Relaxed structures from a DFT study of Al on Rh's site at the 1/2⟨110⟩ 60° dislocation in Rh (Fm-3m)

They can include metastable forms and reference structures, such as a clean host or a free molecule. Learned potentials proposed many of the starting structures, and made any amorphous part.

The defect in the dipole's cell (AlRh629), relaxed in PBEsol with the first 420 atoms held:
630
Lattice="40.6923 0 -0.6684 1.2043 26.2167 0.6924 0 0 8.0214" pbc="T T T"
Rh 19.523 1.009 -0.283
Rh 39.639 9.877 -0.299
Rh 29.058 0.848 -0.168
Rh 24.29 0.858 -0.246
Rh 25.884 3.016 -0.175
Rh 21.156 3.115 -0.21
Rh 22.783 5.244 -0.15
Rh 38.204 7.618 -0.202
Rh 35.098 9.699 -0.171
Rh 36.579 11.949 -0.233
Rh 33.828 0.95 -0.06
Rh 30.61 3.037 -0.112
Rh 35.337 3.162 -0.056
Rh 27.461 5.187 -0.125
Rh 32.133 5.243 -0.098
Rh 36.815 5.379 -0.078
Rh 33.62 7.463 -0.122
Rh 38.6 1.124 0.007
Rh 40.088 3.338 0.003
Rh 2.021 7.829 0.24
Rh 33.509 24.956 0.602
Rh 0.868 5.543 0.703
Rh 35.343 20.712 0.672
Rh 36.815 22.917 0.705
Rh 38.303 25.131 0.701
Rh 2.701 1.299 0.774
Rh 40.088 20.876 0.786
Rh 41.566 23.092 0.764
Rh 7.524 1.367 0.937
Rh 4.237 3.482 0.891
Rh 40.325 14.306 0.942
Rh 38.699 18.637 0.91
Rh 17.13 1.117 1.041
Rh 12.33 1.321 1.006
Rh 9.119 3.534 1.036
Rh 40.47 7.722 1.049
Rh 38.845 12.043 1.031
Rh 37.264 16.377 1.008
Rh 26.672 0.838 1.121
Rh 21.91 0.917 1.071
Rh 23.523 3.05 1.142
Rh 18.78 3.206 1.115
Rh 13.991 3.427 1.091
Rh 5.761 5.64 1.101
Rh 37.373 9.78 1.11
Rh 35.793 14.118 1.095
Rh 31.446 0.884 1.229
Rh 28.246 3.013 1.191
Rh 25.124 5.201 1.198
Rh 29.797 5.202 1.227
Rh 20.435 5.313 1.179
Rh 34.471 5.305 1.249
Rh 15.682 5.508 1.171
Rh 10.679 5.668 1.161
Rh 31.317 7.41 1.23
Rh 35.918 7.533 1.186
Rh 13.092 7.872 1.235
Rh 32.817 9.634 1.207
Rh 34.31 11.87 1.167
Rh 36.211 1.033 1.312
Rh 32.972 3.09 1.255
Rh 37.709 3.246 1.306
Rh 39.172 5.462 1.281
Rh 8.712 7.89 1.279
Rh 14.644 9.988 1.295
Rh 10.167 10.113 1.344
Rh 4.257 7.856 1.431
Rh 5.706 10.07 1.444
Rh 7.198 12.293 1.428
Rh 11.697 12.292 1.371
Rh 13.247 14.443 1.402
Rh 8.709 14.504 1.432
Rh 2.382 25.305 1.436
Rh 2.685 12.212 1.54
Rh 4.172 14.444 1.496
Rh 1.112 16.556 1.548
Rh 5.676 16.668 1.478
Rh 10.244 16.691 1.451
Rh 2.59 18.792 1.498
Rh 7.199 18.879 1.478
Rh 11.812 18.861 1.483
Rh 4.077 21.012 1.474
Rh 13.427 21.012 1.526
Rh 8.749 21.069 1.501
Rh 5.6 23.218 1.488
Rh 7.151 25.407 1.544
Rh 1.209 9.975 1.613
Rh 15.054 23.141 1.586
Rh 10.326 23.24 1.551
Rh 11.919 25.398 1.622
Rh 16.687 25.248 1.658
Rh 31.1 24.913 1.846
Rh 34.413 22.821 1.972
Rh 35.906 25.035 1.999
Rh 0.304 1.219 2.051
Rh 1.797 3.434 2.077
Rh 37.731 20.793 2.1
Rh 39.194 23.009 2.075
Rh 40.692 25.222 2.07
Rh 5.11 1.342 2.204
Rh 40.986 18.722 2.196
Rh 9.931 1.367 2.315
Rh 6.673 3.512 2.323
Rh 3.327 5.594 2.303
Rh 41.111 12.137 2.288
Rh 39.531 16.474 2.272
Rh 36.434 18.532 2.334
Rh 24.29 0.858 2.428
Rh 19.523 1.009 2.391
Rh 14.732 1.227 2.363
Rh 16.392 3.313 2.441
Rh 11.568 3.517 2.406
Rh 39.639 9.877 2.374
Rh 36.579 11.949 2.441
Rh 38.059 14.212 2.351
Rh 35.003 16.28 2.438
Rh 29.058 0.848 2.506
Rh 25.884 3.016 2.499
Rh 21.156 3.115 2.464
Rh 22.783 5.244 2.524
Rh 27.461 5.187 2.549
Rh 18.073 5.403 2.511
Rh 13.223 5.612 2.504
Rh 8.193 5.663 2.482
Rh 38.204 7.618 2.472
Rh 35.098 9.699 2.502
Rh 33.828 0.95 2.613
Rh 30.61 3.037 2.562
Rh 35.337 3.162 2.617
Rh 32.133 5.243 2.576
Rh 36.815 5.379 2.596
Rh 33.62 7.463 2.552
Rh 15.296 7.746 2.563
Rh 10.905 7.923 2.589
Rh 38.6 1.124 2.681
Rh 40.088 3.338 2.677
Rh 6.492 7.859 2.666
Rh 7.936 10.096 2.723
Rh 12.404 10.082 2.652
Rh 9.446 12.31 2.731
Rh 4.946 12.263 2.812
Rh 6.442 14.485 2.795
Rh 10.978 14.492 2.751
Rh 3.393 16.621 2.843
Rh 7.96 16.694 2.798
Rh 12.528 16.655 2.783
Rh 4.893 18.845 2.82
Rh 9.506 18.885 2.816
Rh 1.739 20.95 2.801
Rh 6.413 21.054 2.822
Rh 3.238 23.165 2.794
Rh 4.764 25.371 2.82
Rh 2.021 7.829 2.913
Rh 3.464 10.04 2.855
Rh 1.901 14.385 2.884
Rh 11.086 21.055 2.852
Rh 7.963 23.243 2.859
Rh 12.687 23.206 2.908
Rh 9.538 25.418 2.928
Rh 14.3 25.339 2.979
Rh 35.343 20.712 3.346
Rh 33.509 24.956 3.276
Rh 2.701 1.299 3.447
Rh 0.868 5.543 3.376
Rh 36.815 22.917 3.379
Rh 41.566 23.092 3.438
Rh 38.303 25.131 3.375
Rh 40.088 20.876 3.459
Rh 7.524 1.367 3.611
Rh 4.237 3.482 3.565
Rh 40.325 14.306 3.616
Rh 38.699 18.637 3.584
Rh 21.91 0.917 3.744
Rh 17.13 1.117 3.714
Rh 12.33 1.321 3.679
Rh 9.119 3.534 3.71
Rh 40.47 7.722 3.722
Rh 38.845 12.043 3.705
Rh 37.264 16.377 3.682
Rh 26.672 0.838 3.795
Rh 23.523 3.05 3.816
Rh 18.78 3.206 3.788
Rh 13.991 3.427 3.765
Rh 15.682 5.508 3.845
Rh 5.761 5.64 3.775
Rh 10.679 5.668 3.835
Rh 37.373 9.78 3.784
Rh 34.31 11.87 3.84
Rh 35.793 14.118 3.769
Rh 31.446 0.884 3.903
Rh 28.247 3.013 3.864
Rh 32.972 3.09 3.929
Rh 25.124 5.201 3.871
Rh 29.797 5.202 3.901
Rh 20.435 5.313 3.852
Rh 34.471 5.305 3.923
Rh 31.317 7.41 3.904
Rh 35.918 7.533 3.86
Rh 13.092 7.872 3.909
Rh 32.817 9.634 3.881
Rh 36.211 1.033 3.985
Rh 37.709 3.246 3.98
Rh 39.172 5.462 3.955
Rh 8.712 7.89 3.953
Rh 14.644 9.988 3.969
Rh 10.167 10.113 4.018
Rh 11.697 12.292 4.044
Rh 4.257 7.856 4.105
Rh 5.706 10.07 4.117
Rh 7.198 12.293 4.102
Rh 13.247 14.443 4.076
Rh 8.709 14.504 4.106
Rh 10.244 16.691 4.125
Rh 4.077 21.012 4.148
Rh 2.382 25.305 4.11
Rh 2.685 12.212 4.213
Rh 4.172 14.444 4.17
Rh 1.112 16.556 4.222
Rh 5.676 16.668 4.152
Rh 2.59 18.792 4.172
Rh 7.199 18.879 4.152
Rh 11.812 18.861 4.156
Rh 13.427 21.012 4.2
Rh 8.749 21.069 4.175
Rh 5.6 23.218 4.161
Rh 10.326 23.24 4.225
Rh 7.151 25.407 4.217
Rh 1.209 9.975 4.286
Rh 15.054 23.141 4.26
Rh 16.687 25.248 4.332
Rh 11.919 25.398 4.295
Rh 31.1 24.913 4.519
Rh 34.413 22.821 4.646
Rh 0.304 1.219 4.725
Rh 39.194 23.009 4.749
Rh 35.906 25.035 4.672
Rh 40.692 25.222 4.744
Rh 1.797 3.434 4.751
Rh 37.731 20.793 4.774
Rh 5.11 1.342 4.877
Rh 39.531 16.474 4.946
Rh 40.986 18.722 4.87
Rh 14.732 1.227 5.036
Rh 9.931 1.367 4.989
Rh 6.672 3.512 4.996
Rh 3.327 5.594 4.977
Rh 39.639 9.877 5.048
Rh 41.111 12.137 4.962
Rh 38.059 14.212 5.025
Rh 36.434 18.532 5.008
Rh 24.29 0.858 5.102
Rh 19.523 1.009 5.065
Rh 21.156 3.115 5.138
Rh 16.392 3.313 5.115
Rh 11.568 3.517 5.079
Rh 38.204 7.618 5.146
Rh 36.579 11.949 5.114
Rh 35.003 16.28 5.112
Rh 29.058 0.848 5.18
Rh 25.884 3.016 5.173
Rh 30.61 3.037 5.236
Rh 22.783 5.244 5.198
Rh 27.461 5.187 5.223
Rh 32.133 5.243 5.25
Rh 18.073 5.403 5.184
Rh 13.223 5.612 5.177
Rh 8.193 5.663 5.156
Rh 33.62 7.463 5.226
Rh 15.296 7.746 5.237
Rh 35.098 9.699 5.176
Rh 33.828 0.95 5.287
Rh 35.337 3.162 5.291
Rh 40.088 3.338 5.35
Rh 36.815 5.379 5.27
Rh 6.492 7.859 5.34
Rh 10.905 7.923 5.263
Rh 12.404 10.082 5.325
Rh 38.6 1.124 5.354
Rh 7.936 10.096 5.397
Rh 9.446 12.31 5.404
Rh 10.978 14.492 5.425
Rh 3.464 10.04 5.529
Rh 4.946 12.263 5.486
Rh 6.442 14.485 5.469
Rh 3.393 16.621 5.517
Rh 7.96 16.694 5.472
Rh 12.528 16.655 5.456
Rh 4.893 18.845 5.494
Rh 9.506 18.885 5.49
Rh 1.739 20.95 5.475
Rh 6.413 21.054 5.496
Rh 11.086 21.055 5.526
Rh 3.238 23.165 5.468
Rh 7.963 23.243 5.533
Rh 4.764 25.371 5.494
Rh 2.021 7.829 5.587
Rh 1.901 14.385 5.557
Rh 12.687 23.206 5.582
Rh 9.538 25.418 5.602
Rh 14.3 25.339 5.653
Rh 33.509 24.956 5.95
Rh 0.868 5.543 6.05
Rh 35.343 20.712 6.02
Rh 38.303 25.131 6.049
Rh 2.701 1.299 6.121
Rh 40.088 20.876 6.133
Rh 36.815 22.917 6.052
Rh 41.566 23.092 6.112
Rh 4.237 3.482 6.239
Rh 7.524 1.367 6.284
Rh 40.325 14.306 6.29
Rh 38.699 18.637 6.258
Rh 21.91 0.917 6.418
Rh 17.13 1.117 6.388
Rh 12.33 1.321 6.353
Rh 13.991 3.427 6.438
Rh 9.119 3.534 6.383
Rh 5.761 5.64 6.449
Rh 40.47 7.722 6.396
Rh 38.845 12.043 6.378
Rh 35.793 14.118 6.442
Rh 37.264 16.377 6.356
Rh 26.672 0.838 6.469
Rh 23.523 3.05 6.489
Rh 28.247 3.013 6.538
Rh 18.78 3.206 6.462
Rh 25.124 5.201 6.545
Rh 20.435 5.313 6.526
Rh 15.682 5.508 6.518
Rh 10.679 5.668 6.509
Rh 35.918 7.533 6.533
Rh 37.373 9.78 6.457
Rh 34.31 11.87 6.514
Rh 31.446 0.884 6.576
Rh 32.972 3.09 6.603
Rh 29.797 5.202 6.575
Rh 34.471 5.305 6.596
Rh 39.172 5.462 6.629
Rh 31.317 7.41 6.577
Rh 8.712 7.89 6.627
Rh 13.092 7.872 6.583
Rh 32.817 9.634 6.554
Rh 14.644 9.988 6.643
Rh 36.211 1.033 6.659
Rh 37.709 3.246 6.654
Rh 10.167 10.113 6.691
Rh 11.697 12.292 6.718
Rh 4.257 7.856 6.778
Rh 5.706 10.071 6.791
Rh 7.198 12.293 6.775
Rh 4.172 14.444 6.843
Rh 13.247 14.443 6.75
Rh 8.709 14.504 6.78
Rh 5.676 16.668 6.826
Rh 10.244 16.691 6.799
Rh 2.59 18.792 6.846
Rh 7.199 18.879 6.826
Rh 11.812 18.861 6.83
Rh 4.077 21.012 6.821
Rh 8.749 21.069 6.848
Rh 5.6 23.218 6.835
Rh 2.382 25.305 6.784
Rh 2.685 12.212 6.887
Rh 1.112 16.556 6.895
Rh 13.427 21.012 6.874
Rh 15.054 23.141 6.934
Rh 10.326 23.24 6.898
Rh 7.151 25.407 6.891
Rh 1.209 9.975 6.96
Rh 16.687 25.248 7.006
Rh 11.919 25.398 6.969
Rh 31.1 24.913 7.193
Rh 34.413 22.821 7.319
Rh 35.906 25.035 7.346
Rh 0.304 1.219 7.398
Rh 1.797 3.434 7.424
Rh 37.731 20.793 7.447
Rh 39.194 23.009 7.422
Rh 40.692 25.222 7.417
Rh 40.986 18.722 7.544
Rh 5.11 1.342 7.551
Rh 41.111 12.137 7.635
Rh 39.531 16.474 7.62
Rh 14.732 1.227 7.71
Rh 9.931 1.367 7.662
Rh 6.672 3.512 7.67
Rh 3.327 5.594 7.651
Rh 38.059 14.212 7.698
Rh 36.434 18.532 7.681
Rh 16.392 3.313 7.788
Rh 11.568 3.517 7.753
Rh 8.193 5.663 7.829
Rh 35.003 16.28 7.785
Rh 18.073 5.403 7.858
Rh 13.223 5.612 7.851
Rh 15.296 7.746 7.911
Rh 10.905 7.924 7.936
Rh 6.492 7.859 8.014
Rh 12.404 10.082 7.999
Rh 7.936 10.096 8.07
Rh 9.446 12.31 8.078
Rh 6.442 14.485 8.143
Rh 10.978 14.492 8.1
Rh 7.96 16.694 8.146
Rh 12.528 16.655 8.131
Rh 1.739 20.95 8.149
Rh 3.238 23.165 8.142
Rh 3.464 10.04 8.202
Rh 4.946 12.263 8.16
Rh 1.901 14.385 8.232
Rh 3.393 16.621 8.191
Rh 4.893 18.845 8.168
Rh 9.506 18.885 8.164
Rh 6.413 21.054 8.171
Rh 11.086 21.055 8.2
Rh 7.963 23.243 8.207
Rh 4.764 25.371 8.168
Rh 12.687 23.206 8.256
Rh 14.3 25.339 8.327
Rh 9.538 25.418 8.276
Rh 33.526 14.042 -0.163
Rh 24.398 7.395 -0.107
Rh 29.011 7.377 -0.102
Rh 19.806 7.524 -0.113
Rh 25.967 9.562 -0.077
Rh 30.535 9.587 -0.103
Rh 21.406 9.663 -0.065
Rh 27.5 11.753 -0.057
Rh 32.039 11.811 -0.12
Rh 29.01 13.964 -0.05
Rh 22.965 11.815 -0.028
Rh 24.511 13.969 -0.002
Rh 26.031 16.139 0.023
Rh 23.119 18.396 0.146
Rh 27.5 18.363 0.097
Rh 25.531 20.586 0.216
Rh 30.448 20.615 0.274
Rh 27.093 22.72 0.34
Rh 22.218 22.831 0.286
Rh 23.881 24.935 0.371
Rh 28.687 24.889 0.439
Rh 31.972 22.773 0.484
Rh 34.19 18.426 1.138
Rh 22.096 7.446 1.226
Rh 26.704 7.372 1.235
Rh 17.535 7.624 1.224
Rh 31.266 13.991 1.237
Rh 32.744 16.215 1.197
Rh 23.681 9.597 1.266
Rh 28.252 9.561 1.25
Rh 19.14 9.757 1.275
Rh 25.235 11.754 1.299
Rh 29.769 11.77 1.253
Rh 20.702 11.898 1.318
Rh 16.197 12.117 1.341
Rh 26.76 13.947 1.322
Rh 28.278 16.159 1.327
Rh 22.265 14.039 1.357
Rh 17.766 14.252 1.382
Rh 23.808 16.175 1.386
Rh 19.322 16.388 1.432
Rh 14.808 16.589 1.444
Rh 29.72 18.4 1.384
Rh 25.304 18.324 1.456
Rh 20.914 18.507 1.492
Rh 16.405 18.732 1.49
Rh 18.138 20.853 1.539
Rh 28.013 20.59 1.569
Rh 22.986 20.655 1.554
Rh 24.646 22.74 1.644
Rh 19.818 22.943 1.61
Rh 32.883 20.661 1.746
Rh 29.534 22.742 1.726
Rh 26.28 24.888 1.735
Rh 21.478 25.029 1.688
Rh 33.526 14.042 2.511
Rh 24.398 7.394 2.567
Rh 29.012 7.377 2.571
Rh 19.806 7.524 2.561
Rh 25.965 9.57 2.597
Rh 30.535 9.587 2.571
Rh 21.406 9.666 2.607
Rh 16.886 9.868 2.619
Rh 22.966 11.815 2.646
Rh 27.505 11.75 2.616
Rh 32.039 11.81 2.554
Rh 29.014 13.958 2.621
Rh 30.495 16.184 2.608
Rh 31.953 18.398 2.619
Rh 18.447 12.002 2.666
Rh 13.949 12.223 2.691
Rh 24.515 13.966 2.677
Rh 20.015 14.142 2.709
Rh 15.511 14.36 2.73
Rh 26.041 16.14 2.707
Rh 21.572 16.272 2.754
Rh 17.083 16.498 2.775
Rh 23.119 18.385 2.815
Rh 27.499 18.359 2.77
Rh 18.674 18.635 2.828
Rh 14.115 18.808 2.824
Rh 25.521 20.583 2.889
Rh 30.448 20.615 2.948
Rh 20.529 20.749 2.88
Rh 15.776 20.943 2.871
Rh 17.43 23.05 2.936
Rh 27.089 22.719 3.014
Rh 22.226 22.824 2.96
Rh 23.88 24.933 3.044
Rh 19.08 25.139 3.01
Rh 28.685 24.888 3.113
Rh 31.972 22.773 3.158
Rh 34.189 18.426 3.811
Rh 22.096 7.446 3.9
Rh 26.704 7.372 3.906
Rh 17.535 7.624 3.897
Rh 23.681 9.597 3.941
Rh 28.252 9.561 3.925
Rh 19.14 9.757 3.948
Rh 29.769 11.77 3.929
Rh 31.265 13.991 3.912
Rh 32.744 16.215 3.868
Rh 25.236 11.753 3.965
Rh 20.702 11.898 3.995
Rh 16.197 12.117 4.015
Rh 26.763 13.946 3.989
Rh 22.265 14.039 4.034
Rh 28.28 16.159 3.997
Rh 17.765 14.251 4.058
Rh 23.809 16.173 4.082
Rh 19.322 16.387 4.104
Rh 14.808 16.588 4.114
Rh 25.303 18.326 4.14
Rh 29.718 18.4 4.06
Rh 20.919 18.506 4.158
Rh 16.405 18.732 4.164
Rh 22.976 20.65 4.221
Rh 28.012 20.591 4.242
Rh 18.138 20.853 4.214
Rh 24.643 22.739 4.319
Rh 19.818 22.943 4.283
Rh 32.883 20.661 4.419
Rh 29.535 22.742 4.4
Rh 26.278 24.888 4.409
Rh 21.479 25.029 4.361
Rh 24.398 7.395 5.241
Rh 29.011 7.377 5.245
Rh 19.805 7.523 5.234
Rh 30.535 9.586 5.245
Rh 32.039 11.811 5.228
Rh 33.525 14.043 5.185
Rh 25.966 9.562 5.272
Rh 21.406 9.663 5.28
Rh 16.886 9.868 5.293
Rh 22.965 11.813 5.321
Rh 27.5 11.753 5.291
Rh 18.445 12.003 5.339
Rh 24.515 13.956 5.348
Rh 29.01 13.964 5.296
Rh 30.506 16.185 5.281
Rh 31.954 18.4 5.294
Rh 13.949 12.223 5.365
Rh 20.016 14.14 5.385
Rh 15.511 14.359 5.404
Rh 26.031 16.139 5.388
Rh 21.582 16.27 5.439
Rh 17.071 16.499 5.45
Rh 27.498 18.363 5.446
Rh 23.126 18.383 5.5
Rh 18.679 18.63 5.5
Rh 14.115 18.808 5.498
Rh 15.775 20.943 5.545
Rh 25.527 20.589 5.561
Rh 30.447 20.614 5.622
Rh 20.53 20.745 5.554
Rh 22.217 22.83 5.636
Rh 17.43 23.05 5.61
Rh 27.092 22.721 5.688
Rh 23.88 24.934 5.719
Rh 19.08 25.139 5.684
Rh 31.972 22.773 5.831
Rh 28.686 24.889 5.786
Rh 32.746 16.215 6.543
Rh 34.19 18.426 6.485
Rh 22.096 7.447 6.574
Rh 26.704 7.37 6.581
Rh 17.536 7.626 6.571
Rh 23.682 9.603 6.614
Rh 28.251 9.561 6.598
Rh 19.142 9.762 6.622
Rh 25.232 11.762 6.645
Rh 29.769 11.771 6.602
Rh 31.265 13.991 6.585
Rh 20.697 11.887 6.667
Rh 16.198 12.118 6.689
Rh 26.76 13.948 6.667
Rh 22.265 14.035 6.706
Rh 17.767 14.255 6.731
Al 23.809 16.163 6.744
Rh 28.271 16.161 6.675
Rh 29.717 18.397 6.732
Rh 19.33 16.386 6.778
Rh 14.806 16.589 6.79
Rh 25.302 18.324 6.809
Rh 20.92 18.507 6.835
Rh 16.406 18.731 6.837
Rh 22.999 20.644 6.894
Rh 28.014 20.592 6.915
Rh 18.138 20.852 6.887
Rh 24.644 22.739 6.993
Rh 19.818 22.942 6.957
Rh 21.478 25.029 7.035
Rh 32.883 20.661 7.093
Rh 29.537 22.743 7.074
Rh 26.28 24.888 7.082
Rh 16.887 9.868 7.966
Rh 18.446 12.003 8.015
Rh 13.949 12.223 8.038
Rh 30.506 16.185 7.953
Rh 31.953 18.4 7.967
Rh 20.016 14.141 8.055
Rh 15.511 14.359 8.077
Rh 21.583 16.272 8.094
Rh 17.072 16.499 8.122
Rh 18.678 18.631 8.175
Rh 14.115 18.808 8.171
Rh 20.532 20.745 8.228
Rh 15.775 20.943 8.219
Rh 17.43 23.05 8.283
Rh 19.081 25.139 8.357
